Relaxed surfaces of ZrMn2 (P63/mmc)

Miller indices refer to the conventional cell with roughly a = 5.3 Å, c = 8.6 Å. A slab's termination, or an adsorbate's site, needn't be the most stable one. Unless it was free, the lattice is the bulk crystal's, which may come from another functional.

A (21-34) slab (64 Mn and 32 Zr atoms, net moment 0.1 μB), relaxed in r2SCAN:
96
Lattice="12.274 0 0 5.7268 12.2508 0 0 0 25.9907" pbc="T T F"
Zr 13.241 11.967 7.784
Mn 8.612 2.587 7.935
Mn 1.944 3.959 8.172
Mn 10.903 10.034 8.204
Zr 9.837 5.376 8.391
Mn 6.136 2.198 8.457
Mn 6.997 6.572 8.528
Mn 9.078 8.284 8.458
Mn 10.118 0.579 8.61
Zr 8.328 11.415 8.562
Mn 3.526 2.056 8.783
Zr 4.232 8.104 8.951
Zr 4.675 4.915 9.223
Mn 5.397 10.957 9.248
Mn 5.197 0.092 9.527
Zr 12.873 1.553 9.495
Mn 14.283 6.23 9.508
Mn 12.295 4.575 9.743
Mn 15.138 10.641 9.709
Zr 11.669 7.573 9.779
Mn 10.242 2.938 9.893
Mn 7.009 9.074 9.873
Mn 12.555 10.493 10.086
Zr 7.576 4.333 10.168
Zr 7.964 1.041 10.547
Mn 8.683 7.084 10.62
Mn 5.24 2.463 10.812
Mn 14.26 8.509 10.885
Zr 9.639 10.022 10.897
Mn 3.24 0.766 11.022
Mn 6.133 6.891 11.016
Zr 2.633 3.76 11.127
Mn 10.285 5.262 11.222
Mn 7.009 11.366 11.166
Mn 3.594 6.667 11.412
Zr 10.856 0.504 11.484
Mn 11.967 3.282 11.918
Zr 4.707 9.456 11.855
Mn 5.271 4.714 12.109
Mn 14.266 10.857 12.138
Zr 12.905 6.21 12.219
Mn 9.408 3.066 12.347
Mn 12.256 9.186 12.336
Mn 1.265 1.43 12.517
Mn 10.271 7.527 12.522
Zr 11.625 12.182 12.451
Mn 6.851 2.832 12.756
Zr 7.57 8.926 12.79
Zr 7.977 5.628 13.2
Mn 8.696 11.723 13.234
Mn 8.555 0.874 13.473
Zr 3.922 2.373 13.539
Mn 5.276 7.027 13.469
Mn 6.139 11.488 13.643
Mn 3.29 5.369 13.653
Zr 14.916 8.344 13.772
Mn 13.555 3.697 13.852
Mn 10.275 9.841 13.881
Zr 10.841 5.097 14.136
Mn 15.854 11.272 14.072
Zr 11.238 1.798 14.505
Mn 11.955 7.891 14.573
Mn 8.538 3.189 14.824
Mn 5.261 9.292 14.768
Zr 12.913 10.795 14.863
Mn 6.581 1.538 14.968
Mn 9.417 7.663 14.977
Zr 5.908 4.533 15.094
Mn 13.557 6.045 15.11
Mn 10.307 12.092 15.177
Zr 1.856 1.262 15.443
Mn 6.865 7.471 15.371
Zr 7.971 10.221 15.822
Mn 2.992 4.06 15.903
Mn 8.538 5.48 16.119
Mn 17.578 11.616 16.097
Zr 3.878 6.981 16.212
Mn 15.525 9.979 16.247
Mn 12.684 3.908 16.28
Zr 9.221 0.751 16.495
Mn 4.623 2.212 16.463
Mn 13.535 8.323 16.482
Mn 10.152 3.597 16.741
Zr 10.873 9.642 16.766
Zr 11.323 6.451 17.036
Mn 6.294 0.248 17.209
Mn 11.976 1.722 17.38
Zr 7.22 3.139 17.429
Mn 3.685 0.106 17.532
Mn 6.469 6.271 17.532
Mn 8.546 7.985 17.464
Zr 5.707 9.179 17.599
Mn 4.643 4.521 17.785
Mn 13.603 10.596 17.818
Mn 6.936 11.967 18.056
Zr 2.308 2.587 18.206

A (10-13) slab (80 Mn and 40 Zr atoms), relaxed in r2SCAN with the first 38 atoms held:
120
Lattice="10.4167 0 0 2.3104 16.0593 0 0 0 26.7021" pbc="T T F"
Mn 3.494 16.003 11.263
Mn 6.174 16.025 11.276
Mn 8.703 16.003 11.263
Mn 11.383 16.025 11.276
Zr 4.95 13.317 11.397
Zr 10.158 13.317 11.397
Mn 2.321 9.262 12.051
Mn 7.529 9.262 12.051
Mn 5.012 5.6 12.267
Mn 10.221 5.6 12.267
Mn 2.496 1.937 12.483
Mn 7.704 1.937 12.483
Zr 2.177 13.942 13.137
Zr 7.385 13.942 13.137
Zr 4.879 8.464 13.342
Zr 10.088 8.464 13.342
Mn 6.161 11.234 13.259
Mn 11.369 11.234 13.259
Mn 3.633 11.256 13.272
Mn 8.841 11.256 13.272
Mn 4.817 15.576 13.459
Mn 10.025 15.576 13.459
Mn 3.69 3.838 13.646
Mn 8.898 3.838 13.646
Zr 2.444 6.63 13.576
Zr 7.652 6.63 13.576
Mn 1.162 3.859 13.659
Mn 6.37 3.859 13.659
Zr 5.146 1.152 13.781
Zr 10.354 1.152 13.781
Mn 4.827 13.156 14.435
Mn 10.036 13.156 14.435
Mn 2.31 9.494 14.651
Mn 7.519 9.494 14.651
Mn 5.002 5.832 14.866
Mn 10.21 5.832 14.866
Zr 2.373 1.777 15.521
Zr 7.581 1.777 15.521
Mn 2.334 13.948 7.635
Mn 7.542 13.948 7.635
Mn 4.993 10.135 7.721
Mn 10.202 10.135 7.721
Zr 2.36 6.14 8.424
Zr 7.568 6.14 8.424
Mn 3.856 3.486 8.495
Mn 9.064 3.486 8.495
Zr 5.105 0.669 8.637
Zr 10.314 0.669 8.637
Mn 1.224 3.381 8.585
Mn 6.432 3.381 8.585
Mn 5.062 7.766 8.717
Mn 10.27 7.766 8.717
Zr 4.944 14.913 8.822
Zr 10.152 14.913 8.822
Mn 6.144 12.092 8.935
Mn 11.353 12.092 8.935
Zr 2.42 9.386 9.001
Zr 7.628 9.386 9.001
Mn 3.668 12.115 8.977
Mn 8.876 12.115 8.977
Mn 5.042 5.354 9.683
Mn 10.251 5.354 9.683
Mn 2.591 1.661 9.865
Mn 7.8 1.661 9.865
Mn 2.268 14.089 10.185
Mn 7.477 14.089 10.185
Zr 4.874 10.047 10.76
Zr 10.082 10.047 10.76
Mn 3.647 7.343 10.866
Mn 8.855 7.343 10.866
Mn 1.146 7.355 10.903
Mn 6.354 7.355 10.903
Zr 2.383 4.589 10.973
Zr 7.592 4.589 10.973
Mn 2.309 11.666 11.095
Mn 7.517 11.666 11.095
Zr 5.158 2.711 11.187
Zr 10.366 2.711 11.187
Mn 3.462 15.125 15.65
Mn 8.67 15.125 15.65
Mn 6.143 15.186 15.592
Mn 11.351 15.186 15.592
Zr 2.19 12.398 15.727
Zr 7.399 12.398 15.727
Mn 5.011 3.417 15.826
Mn 10.219 3.417 15.826
Mn 6.178 7.752 16
Mn 11.386 7.752 16
Zr 4.954 10.529 15.977
Zr 10.162 10.529 15.977
Mn 3.681 7.749 16.062
Mn 8.889 7.749 16.062
Zr 2.433 5.043 16.166
Zr 7.642 5.043 16.166
Mn 5.029 0.972 16.792
Mn 10.238 0.972 16.792
Mn 4.84 13.492 17.063
Mn 10.048 13.492 17.063
Mn 2.304 9.751 17.231
Mn 7.512 9.751 17.231
Zr 4.898 5.718 17.911
Zr 10.106 5.718 17.911
Zr 2.382 0.225 18.016
Zr 7.59 0.225 18.016
Mn 1.16 2.995 18.026
Mn 3.683 2.984 17.967
Mn 6.368 2.995 18.026
Mn 8.892 2.984 17.967
Mn 2.201 7.332 18.184
Mn 7.409 7.332 18.184
Zr 2.143 14.516 18.196
Zr 7.351 14.516 18.196
Mn 3.48 11.715 18.382
Mn 6.153 11.742 18.356
Mn 8.688 11.715 18.382
Mn 11.361 11.742 18.356
Zr 4.889 8.896 18.474
Zr 10.098 8.896 18.474
Mn 2.35 4.99 19.195
Mn 7.559 4.99 19.195

A (11-22) slab (48 Mn and 24 Zr atoms), relaxed in r2SCAN with the first 24 atoms held:
72
Lattice="8.9644 0 0 0 9.9216 0 0 0 27.6381" pbc="T T F"
Mn 1.537 3.903 11.983
Mn 2.946 8.863 11.983
Zr 5.897 2.621 12.794
Zr 7.549 7.581 12.794
Mn 0 2.132 13.104
Mn 3.7 4.603 13.09
Mn 8.182 4.621 13.118
Mn 4.482 7.092 13.104
Mn 0.783 9.564 13.09
Mn 5.265 9.582 13.118
Zr 3.067 1.643 13.413
Zr 1.415 6.603 13.413
Mn 7.428 0.36 14.225
Mn 6.019 5.321 14.225
Zr 1.415 4.039 15.036
Zr 3.067 9 15.036
Mn 5.265 1.061 15.331
Mn 4.482 3.55 15.346
Mn 8.182 6.021 15.331
Mn 0 8.511 15.346
Mn 0.783 1.079 15.36
Mn 3.7 6.04 15.36
Zr 7.549 3.061 15.655
Zr 5.897 8.022 15.655
Mn 1.497 1.061 7.498
Mn 2.986 6.021 7.497
Zr 7.523 4.687 8.386
Zr 5.924 9.648 8.386
Mn 3.716 1.668 8.635
Mn 4.529 4.201 8.636
Mn 0.766 6.629 8.635
Mn 8.917 9.162 8.637
Mn 8.188 1.757 8.681
Mn 5.258 6.718 8.681
Zr 1.388 3.74 8.911
Zr 3.094 8.701 8.911
Mn 6.04 2.446 9.775
Mn 7.406 7.406 9.775
Zr 1.422 1.2 10.558
Zr 3.06 6.161 10.558
Mn 8.184 3.206 10.85
Mn 5.262 8.167 10.85
Mn 4.492 0.688 10.863
Mn 3.702 3.199 10.866
Mn 8.954 5.649 10.863
Mn 0.78 8.16 10.866
Zr 7.529 0.222 11.186
Zr 5.918 5.183 11.186
Mn 2.948 1.77 16.468
Mn 1.535 6.731 16.468
Zr 7.527 0.495 17.273
Zr 5.919 5.456 17.273
Mn 4.494 0.029 17.582
Mn 0.794 2.491 17.568
Mn 5.256 2.483 17.618
Mn 8.952 4.99 17.582
Mn 8.191 7.444 17.618
Mn 3.688 7.452 17.568
Zr 3.059 4.481 17.854
Zr 1.423 9.442 17.854
Mn 7.406 3.239 18.713
Mn 6.041 8.2 18.713
Zr 3.056 1.9 19.49
Zr 1.426 6.861 19.49
Mn 8.945 1.488 19.802
Mn 5.188 3.915 19.828
Mn 0.909 4.045 19.826
Mn 4.502 6.448 19.802
Mn 8.259 8.876 19.828
Mn 3.573 9.006 19.826
Zr 5.927 0.95 20.039
Zr 7.519 5.911 20.039

A (10-14) slab (48 Mn and 24 Zr atoms), relaxed in r2SCAN:
72
Lattice="5.3054 0 0 0 19.7922 0 0 0 26.9888" pbc="T T F"
Mn 0 19.341 7.453
Zr 0 14.81 8.144
Mn 1.306 17.35 8.551
Mn 3.999 17.35 8.551
Zr 2.653 3.203 8.713
Mn 0 1.695 8.814
Zr 2.653 0.196 8.86
Mn 0 11.612 8.86
Mn 1.332 6.065 9.096
Mn 3.973 6.065 9.096
Mn 2.653 15.224 9.439
Zr 0 8.744 9.535
Mn 0 4.057 9.925
Zr 2.653 10.539 9.855
Mn 1.333 13.301 10.356
Mn 3.972 13.301 10.356
Mn 2.653 7.638 10.64
Zr 0 19.046 10.611
Mn 2.653 17.483 10.729
Zr 0 15.976 10.788
Mn 1.352 1.969 10.981
Mn 3.954 1.969 10.981
Zr 2.653 4.577 11.374
Mn 0 11.165 11.356
Zr 0 6.61 11.729
Mn 2.653 19.782 11.893
Mn 1.308 9.229 12.202
Mn 3.998 9.229 12.202
Mn 0 3.555 12.513
Zr 2.653 14.975 12.516
Zr 2.653 11.903 12.608
Mn 0 13.452 12.573
Mn 1.312 17.691 12.924
Mn 3.993 17.691 12.924
Mn 2.653 7.107 13.155
Zr 0 0.535 13.335
Zr 2.653 2.507 13.653
Mn 0 15.728 13.833
Mn 1.341 5.143 14.064
Mn 3.965 5.143 14.064
Mn 2.653 9.382 14.416
Zr 0 10.932 14.381
Zr 0 7.859 14.473
Mn 2.653 19.279 14.475
Mn 1.345 13.605 14.787
Mn 3.961 13.605 14.787
Mn 0 3.053 15.094
Zr 2.653 16.224 15.259
Mn 2.653 11.669 15.632
Zr 0 18.258 15.614
Mn 1.301 1.073 16.007
Mn 4.004 1.073 16.007
Zr 2.653 6.858 16.2
Mn 0 5.352 16.259
Mn 0 15.197 16.348
Zr 2.653 3.788 16.377
Mn 1.319 9.533 16.633
Mn 3.986 9.533 16.633
Zr 0 12.296 17.133
Mn 2.653 18.778 17.063
Mn 0 7.61 17.55
Zr 2.653 14.091 17.454
Mn 1.32 16.77 17.893
Mn 3.985 16.77 17.893
Zr 0 2.846 18.128
Mn 2.653 11.223 18.128
Mn 2.653 1.347 18.174
Zr 0 19.632 18.275
Mn 1.346 5.484 18.437
Mn 3.959 5.484 18.437
Zr 2.653 8.024 18.844
Mn 2.653 3.493 19.535

A (10-12) slab (32 Mn and 16 Zr atoms), relaxed in r2SCAN:
48
Lattice="5.3054 0 0 0 12.274 0 0 0 26.9635" pbc="T T F"
Zr 2.653 6.407 7.677
Mn 1.33 3.808 7.936
Mn 3.975 3.808 7.936
Zr 0 0.964 8.422
Mn 2.653 9.395 8.359
Mn 0 5.736 8.968
Mn 2.653 11.827 8.975
Mn 2.653 2.129 9.318
Zr 0 10.39 9.465
Mn 1.343 7.782 9.881
Mn 3.962 7.782 9.881
Zr 2.653 5.112 10.279
Zr 0 3.063 10.564
Mn 1.299 0.468 10.962
Mn 4.006 0.468 10.962
Zr 2.653 10.03 11.42
Mn 0 6.054 11.47
Mn 2.653 2.452 11.948
Mn 0 8.589 11.978
Mn 0 11.133 12.411
Zr 2.653 7.163 12.491
Mn 1.309 4.452 12.935
Mn 3.997 4.452 12.935
Zr 0 1.803 13.343
Zr 2.653 12.104 13.621
Mn 1.344 9.455 14.029
Mn 3.961 9.455 14.029
Zr 0 6.744 14.472
Mn 2.653 2.775 14.553
Mn 2.653 5.318 14.985
Mn 0 11.455 15.016
Zr 0 3.877 15.543
Mn 2.653 7.853 15.494
Mn 1.353 1.165 16.002
Mn 3.952 1.165 16.002
Zr 2.653 10.844 16.4
Zr 0 8.795 16.684
Mn 1.309 6.125 17.083
Mn 3.996 6.125 17.083
Zr 2.653 3.518 17.499
Mn 0 11.778 17.646
Mn 0 2.08 17.988
Mn 2.653 8.17 17.996
Zr 2.653 0.669 18.541
Mn 0 4.512 18.604
Mn 1.322 10.099 19.028
Mn 3.983 10.099 19.028
Zr 0 7.497 19.286

A (10-16) slab (64 Mn and 32 Zr atoms), relaxed in r2SCAN:
96
Lattice="5.3054 0 0 0 28.1697 0 0 0 25.2062" pbc="T T F"
Mn 1.346 1.323 7.522
Mn 3.959 1.323 7.522
Zr 2.653 10.033 7.808
Mn 2.653 14.643 7.753
Zr 2.653 19.114 7.949
Mn 0 20.583 7.978
Mn 2.653 6.762 8.054
Zr 2.653 22.153 8.087
Mn 2.653 27.25 8.125
Zr 2.653 3.804 8.306
Mn 1.343 12.494 8.563
Mn 3.962 12.494 8.563
Mn 1.35 25.011 8.777
Mn 3.956 25.011 8.777
Zr 0 5.559 8.873
Mn 0 2.588 9.249
Mn 0 10.26 9.154
Zr 0 15.034 9.23
Mn 2.653 16.532 9.422
Mn 0 22.893 9.351
Zr 0 27.564 9.435
Zr 0 18.032 9.497
Mn 1.32 8.22 9.777
Mn 3.985 8.22 9.777
Zr 2.653 1.344 10.182
Mn 1.364 20.693 10.176
Mn 3.941 20.693 10.176
Mn 2.653 5.958 10.461
Mn 2.653 26.378 10.547
Zr 2.653 10.806 10.592
Mn 0 12.305 10.744
Zr 2.653 13.866 10.846
Mn 2.653 18.655 10.879
Zr 2.653 23.243 10.852
Mn 1.347 3.9 11.007
Mn 3.959 3.9 11.007
Zr 0 25.206 11.451
Mn 0 1.642 11.627
Mn 1.302 16.461 11.617
Mn 4.003 16.461 11.617
Zr 0 6.497 11.797
Mn 0 22.1 11.856
Mn 2.653 8.043 11.992
Zr 0 9.562 12.156
Mn 0 14.401 12.227
Mn 1.308 27.737 12.242
Mn 3.998 27.737 12.242
Zr 0 19.003 12.327
Zr 2.653 20.931 12.878
Zr 2.653 2.202 13.048
Mn 1.345 12.196 12.963
Mn 3.961 12.196 12.963
Mn 2.653 25.533 12.978
Mn 0 3.722 13.213
Mn 2.653 17.834 13.349
Zr 2.653 5.267 13.407
Mn 2.653 10.122 13.577
Mn 1.351 23.473 13.588
Mn 3.955 23.473 13.588
Zr 2.653 14.728 13.753
Mn 1.306 7.864 14.197
Mn 3.999 7.864 14.197
Mn 0 21.279 14.326
Zr 0 16.69 14.353
Zr 0 26.067 14.359
Mn 2.653 27.628 14.461
Zr 0 0.958 14.613
Mn 0 5.806 14.743
Mn 0 13.556 14.657
Zr 0 10.42 15.022
Mn 1.289 19.241 15.029
Mn 4.017 19.241 15.029
Mn 1.332 3.544 15.427
Mn 3.973 3.544 15.427
Zr 2.653 21.901 15.708
Zr 2.653 12.37 15.769
Mn 0 23.402 15.783
Mn 2.653 17.041 15.854
Mn 2.653 9.176 15.956
Zr 2.653 24.9 15.975
Mn 2.653 1.504 16.051
Zr 2.653 6.205 16.331
Mn 1.303 14.922 16.428
Mn 4.003 14.922 16.428
Mn 1.309 27.44 16.642
Mn 3.996 27.44 16.642
Zr 0 7.961 16.898
Mn 0 12.684 17.079
Zr 0 17.78 17.118
Mn 0 5.002 17.15
Mn 2.653 19.351 17.227
Zr 0 20.819 17.257
Zr 0 1.732 17.396
Mn 0 25.292 17.452
Mn 1.307 10.441 17.682
Mn 3.999 10.441 17.682

A (21-32) slab (64 Mn and 32 Zr atoms), relaxed in r2SCAN:
96
Lattice="9.9216 0 0 -4.2477 12.6789 0 0 0 27.6999" pbc="T T F"
Zr -1.316 9.209 7.741
Mn -1.746 12.191 7.733
Mn 5.34 5.746 7.79
Mn -0.405 4.286 8.005
Zr 2.01 2.431 8.128
Mn -2.095 6.429 8.334
Mn 0.039 0.162 8.4
Mn 5.977 8.216 8.6
Zr 3.763 10.299 8.733
Mn 0.394 6.909 8.841
Mn 7.497 0.495 8.901
Zr 4.484 1.162 9.124
Zr 6.821 3.529 9.136
Mn -3.244 10.569 9.302
Mn 3.99 4.119 9.373
Zr 3.349 7.11 9.495
Mn 1.033 9.204 9.557
Mn 1.45 4.763 9.877
Mn -0.709 11.122 9.911
Mn 1.812 0.326 10.212
Zr -0.454 2.394 10.261
Mn -1.078 5.29 10.413
Mn 1.789 11.621 10.442
Zr 5.877 5.976 10.692
Zr -1.64 8.305 10.673
Mn 5.294 8.976 10.899
Mn 2.508 2.591 10.961
Zr 4.734 11.869 11.124
Mn 6.727 1.291 11.165
Mn 4.973 3.165 11.501
Mn 2.841 9.49 11.467
Mn 3.2 5.057 11.76
Zr 0.944 7.141 11.807
Mn 7.454 3.721 12.01
Mn 0.345 10.036 12.027
Zr 4.042 0.367 12.278
Zr -2.625 10.74 12.254
Mn 1.066 1.049 12.513
Mn 3.892 7.359 12.506
Zr 0.495 3.961 12.7
Mn -1.774 6.035 12.746
Mn 6.375 7.926 13.045
Mn 8.505 1.586 13.066
Mn 4.603 9.807 13.354
Zr 2.347 11.898 13.426
Mn 6.019 2.12 13.626
Mn -1.054 8.481 13.594
Zr 3.054 2.807 13.847
Zr 5.449 5.116 13.853
Mn 2.484 5.802 14.074
Mn 5.309 12.12 14.106
Zr 1.908 8.703 14.274
Mn -0.347 10.794 14.346
Mn -0.002 6.336 14.634
Mn -2.119 12.675 14.655
Mn 0.355 1.887 14.954
Zr 8.008 3.961 15
Mn 4.611 0.563 15.194
Mn 7.437 6.873 15.187
Zr 4.461 7.555 15.422
Zr -3.041 9.861 15.446
Mn 1.049 4.201 15.69
Mn 3.911 10.565 15.674
Zr 7.559 0.781 15.893
Mn 5.304 2.865 15.94
Mn 3.531 4.757 16.199
Mn 1.414 11.111 16.233
Mn 1.776 6.631 16.535
Zr -0.478 8.732 16.576
Mn 5.995 5.331 16.739
Mn -1.039 11.625 16.801
Zr 2.627 1.946 17.008
Zr -4.026 12.296 17.027
Mn -0.341 2.632 17.287
Mn 2.467 8.98 17.258
Zr -0.965 5.528 17.439
Mn 6.691 7.596 17.488
Mn 7.053 3.159 17.823
Mn 4.965 9.48 17.789
Mn 3.221 11.397 18.142
Zr 5.154 0.812 18.205
Mn 4.513 3.803 18.327
Mn -2.422 10.032 18.399
Zr 1.683 4.394 18.564
Zr 4.019 6.76 18.576
Mn 1.007 7.427 18.799
Mn 8.109 1.013 18.859
Zr 0.493 10.302 18.967
Mn -1.722 12.385 19.101
Mn -1.457 7.76 19.3
Mn 0.676 1.493 19.366
Zr 6.492 5.491 19.572
Mn -1.013 3.636 19.695
Mn 3.163 2.176 19.91
Mn 6.001 8.41 19.967
Zr 5.57 11.391 19.959

A (10-14) slab (48 Mn and 24 Zr atoms), relaxed in r2SCAN:
72
Lattice="5.3054 0 0 0 19.7922 0 0 0 26.0431" pbc="T T F"
Mn 0 12.291 7.637
Zr 2.653 18.872 7.661
Mn 1.352 1.656 8.053
Mn 3.954 1.656 8.053
Mn 2.653 5.73 8.297
Zr 0 7.288 8.284
Mn 2.653 15.682 8.346
Zr 0 4.317 8.371
Mn 1.307 10.141 8.619
Mn 3.999 10.141 8.619
Mn 0 19.299 8.943
Zr 2.653 12.772 9.025
Zr 0 14.636 9.403
Mn 2.653 8.125 9.467
Mn 1.324 17.383 9.877
Mn 3.982 17.383 9.877
Zr 2.653 3.326 10.108
Mn 0 11.671 10.221
Zr 2.653 0.271 10.313
Mn 0 1.751 10.259
Mn 1.293 6.031 10.534
Mn 4.012 6.031 10.534
Zr 0 8.638 10.919
Mn 2.653 15.234 10.872
Zr 2.653 10.659 11.274
Mn 0 4.052 11.412
Mn 1.339 13.273 11.729
Mn 3.967 13.273 11.729
Zr 0 19.041 12.028
Mn 2.653 7.618 12.052
Zr 0 15.974 12.14
Mn 2.653 17.518 12.093
Mn 1.342 1.967 12.434
Mn 3.964 1.967 12.434
Mn 0 11.157 12.695
Zr 2.653 4.589 12.846
Zr 0 6.573 13.196
Mn 2.653 0.005 13.347
Mn 1.311 9.196 13.608
Mn 3.994 9.196 13.608
Mn 0 13.437 13.949
Zr 2.653 14.981 13.902
Mn 0 3.544 13.991
Zr 2.653 11.914 14.014
Mn 1.314 17.681 14.313
Mn 3.991 17.681 14.313
Mn 2.653 7.111 14.631
Zr 0 0.504 14.769
Zr 2.653 2.524 15.124
Mn 0 15.721 15.17
Mn 1.36 5.131 15.509
Mn 3.946 5.131 15.509
Zr 0 10.892 15.73
Mn 2.653 9.412 15.783
Mn 2.653 19.284 15.821
Zr 0 7.837 15.934
Mn 1.329 13.572 16.165
Mn 3.976 13.572 16.165
Mn 0 3.037 16.575
Zr 2.653 16.318 16.64
Zr 0 18.182 17.017
Mn 2.653 11.656 17.099
Mn 1.346 1.022 17.423
Mn 3.959 1.022 17.423
Mn 0 5.432 17.746
Zr 2.653 6.846 17.671
Mn 0 15.272 17.696
Zr 2.653 3.874 17.759
Mn 1.301 9.507 17.99
Mn 4.004 9.507 17.99
Zr 0 12.084 18.381
Mn 2.653 18.664 18.405

A (11-24) slab (64 Mn and 32 Zr atoms), relaxed in r2SCAN:
96
Lattice="8.9644 0 0 0 13.5232 0 0 0 28.1354" pbc="T T F"
Mn 0.795 6.328 7.545
Mn 8.17 13.089 7.545
Zr 3.017 4.368 8.03
Zr 5.947 11.13 8.03
Mn 5.95 0.732 8.289
Mn 3.015 7.494 8.289
Mn 0.044 4.026 8.355
Mn 8.92 10.787 8.355
Zr 5.911 3.747 8.788
Zr 3.053 10.509 8.788
Mn 3.727 1.841 9.223
Mn 8.107 1.762 9.205
Mn 0.857 8.524 9.205
Mn 5.237 8.603 9.223
Zr 7.472 6.608 9.497
Zr 1.493 13.37 9.497
Mn 4.512 6.2 9.918
Mn 4.452 12.961 9.918
Mn 1.554 2.825 10.037
Mn 7.41 9.587 10.037
Zr 1.428 5.877 10.394
Zr 7.536 12.639 10.394
Mn 3.715 3.906 10.777
Mn 8.182 3.929 10.789
Mn 0.782 10.69 10.789
Mn 5.249 10.668 10.777
Zr 5.881 1.934 11.161
Zr 3.084 8.695 11.161
Mn 8.961 1.54 11.607
Mn 6.038 4.942 11.593
Mn 0.003 8.302 11.607
Mn 2.926 11.704 11.593
Zr 3.047 1.202 12.065
Zr 5.917 7.964 12.065
Mn 3.714 6 12.428
Mn 8.183 5.977 12.404
Mn 0.782 12.739 12.404
Mn 5.25 12.762 12.428
Zr 1.42 4.005 12.785
Zr 7.544 10.766 12.785
Mn 7.42 0.259 13.241
Mn 4.483 3.645 13.248
Mn 1.544 7.02 13.241
Mn 4.481 10.406 13.248
Zr 7.547 3.287 13.701
Zr 1.417 10.048 13.701
Mn 0.774 1.319 14.079
Mn 5.256 1.291 14.055
Mn 3.708 8.052 14.055
Mn 8.19 8.081 14.079
Zr 5.899 6.085 14.433
Zr 3.065 12.847 14.433
Mn 2.938 2.351 14.894
Mn -0.001 5.727 14.886
Mn 6.027 9.112 14.894
Mn 0.001 12.488 14.886
Zr 3.062 5.367 15.35
Zr 5.903 12.128 15.35
Mn 0.768 3.371 15.707
Mn 5.264 3.394 15.731
Mn 8.196 10.133 15.707
Mn 3.701 10.156 15.731
Zr 7.529 1.408 16.07
Zr 1.435 8.17 16.07
Mn 4.479 1.07 16.527
Mn 7.408 4.429 16.542
Mn 4.485 7.831 16.527
Mn 1.556 11.191 16.542
Zr 1.398 0.676 16.973
Zr 7.566 7.438 16.973
Mn 5.265 5.443 17.345
Mn 3.7 12.204 17.345
Mn 0.767 5.465 17.357
Mn 8.197 12.227 17.357
Zr 3.054 3.494 17.741
Zr 5.91 10.256 17.741
Mn 2.928 6.546 18.098
Mn 6.037 13.308 18.098
Mn 8.934 3.172 18.218
Mn 0.03 9.933 18.218
Zr 5.975 2.763 18.638
Zr 2.989 9.525 18.638
Mn 3.625 0.848 18.929
Mn 8.21 0.768 18.912
Mn 0.754 7.529 18.912
Mn 5.339 7.609 18.929
Zr 7.534 5.624 19.347
Zr 1.43 12.386 19.347
Mn 1.468 1.877 19.846
Mn 4.438 5.346 19.779
Mn 7.496 8.639 19.846
Mn 4.526 12.107 19.779
Zr 1.465 5.002 20.104
Zr 7.499 11.764 20.104
Mn 3.688 3.044 20.59
Mn 5.276 9.805 20.59
